Relaxed surfaces of NbMgO3 (P-3c1)

Miller indices refer to the conventional cell with roughly a = 5.1 Å, c = 28.9 Å. A slab's termination, or an adsorbate's site, needn't be the most stable one. Unless it was free, the lattice is the bulk crystal's, which may come from another functional.

A (0001) slab (24 Mg, 24 Nb and 72 O atoms), relaxed in r2SCAN with the first 82 atoms held:
120
Lattice="5.1014 0 0 0 8.8359 0 0 0 43.5587" pbc="T T F"
Nb 0 0 11.96
Nb 2.551 4.418 11.96
O 4.417 1.477 13.107
O 1.614 3.087 13.107
O 4.172 4.272 13.107
O 1.866 5.895 13.107
O 4.165 7.505 13.107
O 1.621 8.69 13.107
Mg 2.551 1.473 13.8
Mg 0 5.891 13.8
Nb 0 2.945 14.34
Nb 2.551 7.363 14.34
O 3.267 0.035 15.337
O 0.947 1.571 15.337
O 3.438 2.812 15.337
O 0.717 4.453 15.337
O 3.498 5.989 15.337
O 0.887 7.23 15.337
Mg 0 0 16.12
Mg 2.551 4.418 16.12
Mg 2.551 1.473 16.531
Mg 0 5.891 16.531
O 1.662 0.06 17.844
O 4.219 1.41 17.844
O 1.771 2.949 17.844
O 4.213 4.477 17.844
O 1.668 5.828 17.844
O 4.322 7.367 17.844
Nb 3.396 0 19.155
Nb 0.853 1.477 19.155
Nb 3.403 2.941 19.155
Nb 0.845 4.418 19.155
Nb 3.403 5.895 19.155
Nb 0.853 7.359 19.155
O 4.322 1.469 20.466
O 1.668 3.008 20.466
O 4.213 4.358 20.466
O 1.771 5.887 20.466
O 4.219 7.426 20.466
O 1.662 8.776 20.466
Mg 0 2.945 21.779
Mg 2.551 7.363 21.779
Mg 0 0 22.189
Mg 2.551 4.418 22.189
O 0.887 1.606 22.973
O 3.498 2.847 22.973
O 0.717 4.383 22.973
O 3.438 6.024 22.973
O 0.947 7.265 22.973
O 3.267 8.801 22.973
Nb 2.551 1.473 23.97
Nb 0 5.891 23.97
Mg 0 2.945 24.51
Mg 2.551 7.363 24.51
O 1.621 0.145 25.203
O 4.165 1.331 25.203
O 1.866 2.941 25.203
O 4.172 4.563 25.203
O 1.614 5.749 25.203
O 4.417 7.359 25.203
Nb 0 0 26.35
Nb 2.551 4.418 26.35
O 0.685 1.477 27.496
O 3.487 3.087 27.496
O 0.93 4.272 27.496
O 3.235 5.895 27.496
O 0.937 7.505 27.496
O 3.48 8.69 27.496
Mg 2.551 1.473 28.19
Mg 0 5.891 28.19
Nb 0 2.945 28.729
Nb 2.551 7.363 28.729
O 1.834 0.035 29.727
O 4.154 1.571 29.727
O 1.664 2.812 29.727
O 4.385 4.453 29.727
O 1.604 5.989 29.727
O 4.215 7.23 29.727
Mg 0 0 30.51
Mg 2.551 4.418 30.51
Mg 2.551 1.473 30.92
Mg 0 5.891 30.92
Mg 2.568 7.379 7.33
O 4.158 7.261 8.449
O 4.178 1.563 8.515
O 1.611 2.813 8.517
O 4.378 4.432 8.504
O 1.674 6.061 8.46
O 1.863 8.76 8.496
Mg 2.532 4.414 9.064
Mg 0.014 8.828 9.114
Nb 2.561 1.505 9.389
Nb 5.091 5.854 9.409
Mg 5.099 2.928 9.758
Mg 2.541 7.374 10.097
O 1.013 4.538 10.623
O 3.552 0.106 10.712
O 0.859 1.26 10.651
O 3.242 3.033 10.656
O 3.442 5.712 10.684
O 0.652 7.426 10.673
O 3.432 0.049 32.206
O 0.894 1.396 32.222
O 3.333 2.949 32.196
O 0.897 4.494 32.225
O 3.427 5.835 32.207
O 0.77 7.365 32.23
Nb 4.256 1.461 33.49
Nb 1.698 2.954 33.509
Nb 4.236 4.414 33.49
Nb 1.728 5.907 33.569
Nb 4.239 7.378 33.557
Nb 1.705 8.808 33.567
O 3.412 0.027 34.721
O 3.42 5.862 34.72
O 0.848 7.357 34.74
O 0.821 1.532 34.834
O 3.442 2.94 34.813
O 0.813 4.364 34.833
Mg 5.077 2.945 35.843

A (0001) slab (24 Mg, 24 Nb and 72 O atoms), relaxed in r2SCAN:
120
Lattice="5.1014 0 0 0 8.8359 0 0 0 43.5587" pbc="T T F"
Nb 0.12 8.8 7.619
O 4.331 1.397 8.191
O 4.281 7.424 8.278
O 1.791 8.719 8.329
O 1.596 2.828 8.443
O 4.336 4.217 8.448
O 1.892 6.092 8.562
Mg 0.045 5.83 9.087
Mg 2.612 1.414 9.284
Mg 2.626 4.337 9.354
Nb 0.13 3.006 9.625
Nb 2.516 7.255 9.919
O 3.469 2.769 10.499
O 0.903 4.454 10.565
O 3.641 5.943 10.591
O 3.338 0.032 10.652
O 0.938 1.469 10.705
O 0.909 7.255 10.866
Mg 5.088 0.037 11.66
Mg 2.536 1.718 11.879
Mg 0.087 5.674 11.908
O 1.651 0.068 13.294
O 4.202 1.426 13.266
O 4.294 4.464 13.34
O 1.637 5.881 13.35
O 4.304 7.369 13.276
O 1.73 2.915 13.357
Nb 3.375 0.009 14.575
Nb 0.851 1.48 14.602
Nb 3.403 2.948 14.587
Nb 0.857 4.427 14.61
Nb 3.403 5.896 14.569
Nb 0.835 7.361 14.592
O 4.307 1.472 15.89
O 1.676 3.007 15.911
O 4.214 4.365 15.901
O 1.778 5.896 15.899
O 4.202 7.432 15.883
O 1.651 8.781 15.895
Mg 5.098 2.948 17.213
Mg 2.551 7.364 17.206
Mg 5.099 0.002 17.622
Mg 2.553 4.419 17.616
O 0.885 1.607 18.403
O 3.498 2.848 18.406
O 0.718 4.384 18.403
O 3.438 6.026 18.402
O 0.946 7.266 18.4
O 3.265 8.802 18.4
Nb 2.549 1.473 19.402
Nb 0.001 5.891 19.399
Mg 5.1 2.945 19.941
Mg 2.551 7.364 19.936
O 1.621 0.145 20.632
O 4.164 1.33 20.633
O 1.865 2.941 20.634
O 4.172 4.565 20.633
O 1.614 5.75 20.632
O 4.417 7.36 20.632
Nb 2.551 4.42 21.779
Nb 5.101 8.834 21.78
O 0.686 1.476 22.925
O 3.488 3.088 22.926
O 0.93 4.273 22.927
O 3.235 5.894 22.927
O 0.936 7.503 22.926
O 3.48 8.689 22.926
Mg 2.552 1.473 23.618
Mg 5.101 5.89 23.623
Nb 0.002 2.945 24.157
Nb 2.55 7.363 24.16
O 1.833 0.034 25.155
O 4.154 1.57 25.153
O 1.666 2.811 25.156
O 4.387 4.451 25.159
O 1.605 5.987 25.159
O 4.214 7.228 25.156
Mg 5.099 -0.001 25.943
Mg 2.553 4.416 25.937
Mg 2.554 1.47 26.346
Mg 0 5.89 26.353
O 0.874 1.411 27.648
O 3.438 0.053 27.658
O 3.345 2.946 27.669
O 0.9 4.473 27.664
O 3.45 5.822 27.676
O 0.773 7.357 27.659
Nb 1.694 8.827 28.948
Nb 4.249 1.469 28.972
Nb 1.699 2.938 28.957
Nb 4.277 4.409 28.983
Nb 1.715 5.892 28.967
Nb 4.25 7.357 28.989
O 0.821 1.503 30.202
O 0.914 7.373 30.209
O 3.358 8.79 30.219
O 3.45 2.992 30.293
O 0.9 4.35 30.265
O 3.349 5.884 30.283
Mg 0.015 2.7 31.68
Mg 2.463 7.58 31.651
Mg 2.564 4.381 31.898
O 1.641 5.999 32.692
O 1.612 2.949 32.854
O 4.314 4.386 32.907
O 4.011 7.311 32.967
O 1.648 8.799 32.993
O 4.183 1.649 33.06
Nb 0.035 5.999 33.64
Nb 2.421 1.412 33.934
Mg 5.026 0.081 34.205
Mg 5.04 3.004 34.275
Mg 2.506 7.424 34.472
O 0.659 7.162 34.997
O 3.316 0.201 35.111
O 0.954 1.59 35.116
O 0.76 4.535 35.229
O 3.371 5.83 35.281
O 3.321 3.021 35.367
Nb 2.431 4.454 35.94

A (0001) slab (12 Mg, 12 Nb and 36 O atoms), relaxed in r2SCAN with the first 40 atoms held:
60
Lattice="5.1014 0 0 -2.5507 4.4179 0 0 0 42.2457" pbc="T T F"
Mg 0 0 11.736
O -0.887 1.606 12.519
O 1.604 2.847 12.519
O -0.717 4.383 12.519
Nb 2.551 1.473 13.517
Mg 0 2.945 14.056
O 3.48 0.145 14.749
O 0.937 1.331 14.749
O 3.235 2.941 14.749
Nb 0 0 15.896
O -0.685 1.477 17.043
O 1.614 3.087 17.043
O -0.93 4.272 17.043
Mg 2.551 1.473 17.736
Nb 0 2.945 18.275
O 3.267 0.035 19.273
O 0.947 1.571 19.273
O 3.438 2.812 19.273
Mg 0 0 20.056
Mg 2.551 1.473 20.466
O 1.662 0.06 21.779
O 4.219 1.41 21.779
O 1.771 2.949 21.779
Nb 3.396 0 23.091
Nb 0.853 1.477 23.091
Nb -1.698 2.941 23.091
O -0.779 1.469 24.402
O 1.668 3.008 24.402
O -0.889 4.358 24.402
Mg 0 2.945 25.715
Mg 0 0 26.125
O 0.887 1.606 26.908
O -1.604 2.847 26.908
O 0.717 4.383 26.908
Nb 2.551 1.473 27.906
Mg 0 2.945 28.445
O 1.621 0.145 29.139
O 4.165 1.331 29.139
O 1.866 2.941 29.139
Nb 0 0 30.285
O 0.821 1.521 7.547
O -1.644 2.946 7.547
O 0.823 4.368 7.547
Nb 1.663 0.075 8.683
Nb 4.205 1.403 8.683
Nb 1.784 2.94 8.683
O 0.75 1.489 10.013
O -1.636 3.024 10.013
O 0.886 4.323 10.013
Mg 0 2.945 11.31
O 0.647 1.407 31.635
O -1.656 3.154 31.635
O 1.009 4.275 31.635
Mg 2.551 1.473 32.234
Nb 0 2.945 32.845
Mg 0 0 33.192
O 1.857 0.052 33.83
O 4.128 1.583 33.83
O 1.667 2.783 33.83
Mg 2.551 1.473 35.026

A (10-12) slab (36 Mg, 36 Nb and 108 O atoms), relaxed in r2SCAN with the first 68 atoms held:
180
Lattice="5.1014 0 0 0 30.1046 0 0 0 27.2608" pbc="T T F"
Nb 3.403 5.148 11.424
Nb 4.249 20.2 11.424
O 0.947 1.096 11.613
O 4.172 11.405 11.648
O 1.604 16.148 11.613
O 3.48 26.458 11.648
O 1.668 6.421 11.745
O 0.883 21.473 11.745
Mg 2.551 2.208 12.057
Nb 2.551 12.459 12.124
Mg 0 17.26 12.057
Nb 0 27.511 12.124
Mg 0 7.658 12.19
Mg 2.551 22.71 12.19
O 4.219 3.445 12.503
O 3.433 18.497 12.503
O 3.498 8.769 12.634
O 0.93 13.512 12.599
O 4.154 23.822 12.634
O 1.621 28.565 12.599
Nb 0.853 4.718 12.824
Nb 1.698 19.77 12.824
Mg 0 10.268 12.992
Mg 2.551 25.32 12.992
O 3.267 0.645 13.082
O 4.385 15.698 13.082
O 4.322 5.969 13.216
O 1.866 10.929 13.199
O 3.33 21.022 13.216
O 0.685 25.982 13.199
Mg 0 1.384 13.345
Mg 2.551 16.436 13.345
O 3.487 13.164 13.733
O 4.165 28.217 13.733
O 1.662 3.048 13.794
O 0.887 8.405 13.821
O 0.889 18.101 13.794
O 1.664 23.457 13.821
Nb 3.396 4.284 14.235
Nb 2.551 9.32 14.241
Nb 0 14.301 14.23
Nb 4.256 19.337 14.235
Nb 0 24.372 14.241
Nb 2.551 29.354 14.23
O 0.887 0.164 14.65
O 1.664 15.216 14.65
O 1.662 5.521 14.677
O 4.165 10.457 14.738
O 0.889 20.573 14.677
O 3.487 25.509 14.738
Mg 0 7.185 15.126
Mg 2.551 22.238 15.126
O 4.322 2.6 15.255
O 0.685 12.692 15.272
O 3.33 17.652 15.255
O 1.866 27.744 15.272
O 3.267 7.924 15.389
O 4.385 22.976 15.389
Mg 2.551 13.353 15.479
Mg 0 28.406 15.479
Nb 0.853 3.851 15.647
Nb 1.698 18.903 15.647
O 4.154 14.852 15.837
O 3.498 29.904 15.837
O 1.621 10.109 15.872
O 0.93 25.161 15.872
O 4.219 5.124 15.968
O 3.433 20.177 15.968
O 3.901 4.688 7.097
O 3.751 19.74 7.097
O 3.515 7.447 7.399
O 1.008 13.103 7.377
O 4.137 22.499 7.399
O 1.542 28.155 7.377
Mg 0.102 3.575 7.888
Mg 2.449 18.627 7.888
Mg 2.272 8.72 8.16
O 3.481 14.945 8.206
Mg 0.279 23.773 8.16
O 4.171 29.998 8.206
O 1.642 4.615 8.427
Nb 3.284 5.914 8.359
O 0.909 19.667 8.427
Nb 4.368 20.966 8.359
O 1.032 10.212 8.455
Nb 4.825 13.675 8.496
O 1.518 25.264 8.455
Nb 2.827 28.727 8.496
Mg 2.102 11.874 8.616
Mg 0.448 26.926 8.616
O 0.818 1.989 8.805
O 1.732 17.041 8.805
O 4.019 12.016 8.864
O 3.633 27.068 8.864
O 1.653 7.162 9.177
O 0.898 22.215 9.177
Mg 2.474 2.983 9.366
Mg 0.076 18.035 9.366
O 4.233 4.319 9.647
O 3.487 9.452 9.597
O 3.419 19.372 9.647
O 4.165 24.505 9.597
O 0.9 14.5 9.689
O 1.65 29.552 9.689
Nb 5.098 0.669 9.936
Nb 2.554 15.721 9.936
Nb 5.015 10.444 10.001
Nb 2.637 25.496 10.001
Nb 0.835 5.562 10.052
Nb 1.715 20.614 10.052
O 3.467 1.565 10.369
O 4.218 6.774 10.429
O 4.185 16.617 10.369
O 3.434 21.826 10.429
O 1.505 11.86 10.507
O 1.046 26.912 10.507
Mg 2.549 8.238 10.907
O 3.314 14.023 10.859
Mg 0.002 23.291 10.907
O 4.338 29.075 10.859
O 1.758 3.864 11.068
O 0.793 18.916 11.068
O 0.746 9.2 11.164
O 1.805 24.252 11.164
Mg 5.092 14.723 11.396
Mg 2.56 29.775 11.396
Mg 0.045 0.858 16.35
Mg 2.505 15.91 16.35
Mg 2.561 6.331 16.431
Nb 0.066 11.151 16.368
Mg 5.091 21.383 16.431
Nb 2.485 26.203 16.368
O 1.63 2.167 16.686
O 0.921 17.22 16.686
O 3.469 12.238 16.795
O 4.183 27.29 16.795
O 0.998 7.527 16.917
O 1.553 22.58 16.917
Nb 3.401 3.395 16.991
Nb 4.251 18.447 16.991
Mg 2.597 8.922 17.178
Mg 5.055 23.974 17.178
O 1.738 14.332 17.34
O 0.813 29.385 17.34
O 1.78 4.697 17.396
O 0.771 19.75 17.396
O 4.313 9.744 17.479
O 3.339 24.796 17.479
Mg 2.55 0.092 17.752
Mg 0 15.144 17.752
O 4.198 1.756 17.958
O 0.819 11.793 18.021
O 3.454 16.809 17.958
O 1.732 26.846 18.021
O 3.328 7.125 18.278
O 4.325 22.177 18.278
Nb 0.817 2.998 18.441
Nb 2.73 12.921 18.399
Nb 1.733 18.051 18.441
Nb 4.922 27.973 18.399
Nb 0.08 7.599 18.626
Nb 2.471 22.652 18.626
O 4.202 4.181 18.778
O 3.45 19.234 18.778
O 3.984 14.092 18.957
O 3.668 29.144 18.957
Mg 2.542 5.428 19.225
Mg 4.783 10.7 19.242
Mg 0.009 20.48 19.225
Mg 2.869 25.753 19.242
O 1.811 1.356 19.302
O 0.74 16.408 19.302
O 0.82 6.289 19.595
O 3.079 11.55 19.597
O 1.73 21.342 19.595
O 4.573 26.602 19.597
Nb 3.266 2.52 19.661
O 0.514 9.018 19.674
Nb 4.386 17.572 19.661
O 2.036 24.071 19.674

A (10-10) slab (36 Mg, 36 Nb and 108 O atoms), relaxed in r2SCAN with the first 60 atoms held:
180
Lattice="5.1014 0 0 0 28.7787 0 0 0 26.848" pbc="T T F"
O 1.621 13.243 11.808
O 3.48 27.632 11.808
O 3.267 3.377 11.919
O 1.662 5.883 11.894
O 1.834 17.766 11.919
O 3.439 20.273 11.894
Nb 0 0 11.953
Mg 0 4.16 11.953
Nb 3.396 7.195 11.953
O 1.662 8.506 12.013
Mg 0 10.229 11.953
O 3.267 11.012 11.988
Nb 0 14.389 11.953
Mg 0 18.55 11.953
Nb 1.705 21.584 11.953
O 3.439 22.895 12.013
Mg 0 24.619 11.953
O 1.834 25.402 11.988
O 1.621 1.147 12.099
O 3.48 15.536 12.099
O 4.165 1.147 13.285
O 0.937 15.536 13.285
Nb 2.551 2.379 13.426
O 4.322 5.883 13.423
Nb 0.853 7.195 13.43
O 4.219 8.506 13.363
Mg 2.551 9.819 13.426
Mg 2.551 12.549 13.426
O 4.417 13.243 13.43
Nb 2.551 16.769 13.426
O 0.779 20.273 13.423
Nb 4.249 21.584 13.43
O 0.883 22.895 13.363
Mg 2.551 24.208 13.426
Mg 2.551 26.939 13.426
O 0.685 27.632 13.43
O 0.947 11.012 13.524
O 4.154 25.402 13.524
O 0.887 3.377 13.559
O 4.215 17.766 13.559
O 3.498 3.377 14.8
O 3.438 11.012 14.766
O 1.604 17.766 14.8
O 1.664 25.402 14.766
O 1.866 1.147 14.895
Mg 0 1.84 14.899
Mg 0 4.57 14.899
Nb 3.403 7.195 14.894
O 1.771 8.506 14.902
Nb 0 12.01 14.899
O 3.235 15.536 14.895
Mg 0 16.229 14.899
Mg 0 18.96 14.899
Nb 1.698 21.584 14.894
O 3.33 22.895 14.902
Nb 0 26.399 14.899
O 1.668 5.883 14.962
O 1.614 13.243 15.04
O 3.433 20.273 14.962
O 3.487 27.632 15.04
O 3.592 13.545 7.017
O 1.509 27.934 7.017
O 0.812 10.78 7.427
O 4.29 25.17 7.427
O 4.099 1.247 7.509
O 1.003 15.637 7.509
O 0.918 3.442 7.57
O 4.048 5.852 7.552
O 4.184 17.831 7.57
O 1.053 20.242 7.552
Mg 2.598 4.419 7.747
Nb 0.401 7.116 7.699
O 4.081 8.591 7.687
Mg 2.528 10.087 7.733
Mg 2.504 18.809 7.747
Nb 4.7 21.505 7.699
O 1.021 22.981 7.687
Mg 2.573 24.476 7.733
Nb 2.713 0.074 8.024
Mg 4.947 12.374 7.978
Nb 2.389 14.463 8.024
Mg 0.154 26.763 7.978
Nb 0.026 2.487 8.864
O 1.552 8.443 8.93
Nb 5.075 16.877 8.864
O 3.55 22.833 8.93
O 1.612 1.16 9.041
O 1.672 5.875 9.034
Nb 3.244 7.218 8.998
Mg 0.02 9.905 8.998
O 3.555 11.184 8.977
O 1.51 13.128 8.962
O 3.489 15.55 9.041
O 3.43 20.264 9.034
Nb 1.857 21.607 8.998
Mg 5.081 24.294 8.998
O 1.546 25.573 8.977
O 3.592 27.518 8.962
O 3.468 3.424 9.16
O 1.633 17.814 9.16
O 4.402 1.135 10.436
O 0.931 3.398 10.366
O 1.021 10.851 10.417
O 0.7 15.525 10.436
O 4.17 17.787 10.366
O 4.08 25.241 10.417
Mg 2.523 4.595 10.541
O 4.157 5.889 10.541
Nb 0.802 7.194 10.5
O 4.246 8.502 10.485
Nb 2.551 12.001 10.504
Mg 2.579 18.984 10.541
O 0.944 20.278 10.541
Nb 4.3 21.583 10.5
O 0.856 22.891 10.485
Nb 2.55 26.391 10.504
Mg 2.59 1.937 10.564
Mg 2.511 16.326 10.564
O 4.056 13.285 10.667
O 1.045 27.674 10.667
Nb 2.602 0.053 16.237
Nb 2.5 14.442 16.237
O 0.799 3.363 16.35
Mg 2.576 4.264 16.319
O 4.176 5.894 16.295
Mg 2.578 10.078 16.317
O 0.755 10.954 16.328
O 4.098 13.26 16.323
O 4.303 17.753 16.35
Mg 2.525 18.654 16.319
O 0.926 20.283 16.295
Mg 2.523 24.467 16.317
O 4.346 25.343 16.328
O 1.003 27.65 16.323
Nb 0.814 7.218 16.352
O 4.136 8.483 16.381
Nb 4.287 21.607 16.352
O 0.965 22.873 16.381
O 4.217 1.137 16.546
O 0.884 15.526 16.546
O 1.587 1.049 17.682
O 1.604 13.288 17.745
O 3.515 15.438 17.682
O 3.497 27.678 17.745
O 1.725 5.886 17.82
O 1.633 8.526 17.76
O 3.377 20.275 17.82
O 3.468 22.916 17.76
O 3.668 3.621 17.885
Nb 3.31 7.26 17.888
O 3.424 10.934 17.93
O 1.434 18.01 17.885
Nb 1.791 21.649 17.888
O 1.677 25.324 17.93
Nb 0.099 2.566 18.024
Mg 4.949 14.076 18.036
Nb 5.002 16.955 18.024
Mg 0.153 28.466 18.036
Mg 0.119 10.15 18.104
Mg 4.982 24.54 18.104
Nb 2.469 12.153 18.929
Nb 2.632 26.543 18.929
Nb 0.566 7.168 19.126
Nb 4.535 21.557 19.126
O 4.381 1.224 19.176
Mg 2.686 4.6 19.185
O 4.424 8.599 19.155
O 0.72 15.613 19.176
Mg 2.415 18.989 19.185
O 0.677 22.988 19.155
Mg 2.446 1.089 19.409
O 1.361 3.138 19.359
O 4.212 5.927 19.374
Mg 2.655 15.478 19.409
O 3.741 17.527 19.359
O 0.89 20.316 19.374
O 1.035 11.255 19.576
O 4.066 25.644 19.576
O 3.46 13.573 19.703
O 1.642 27.962 19.703
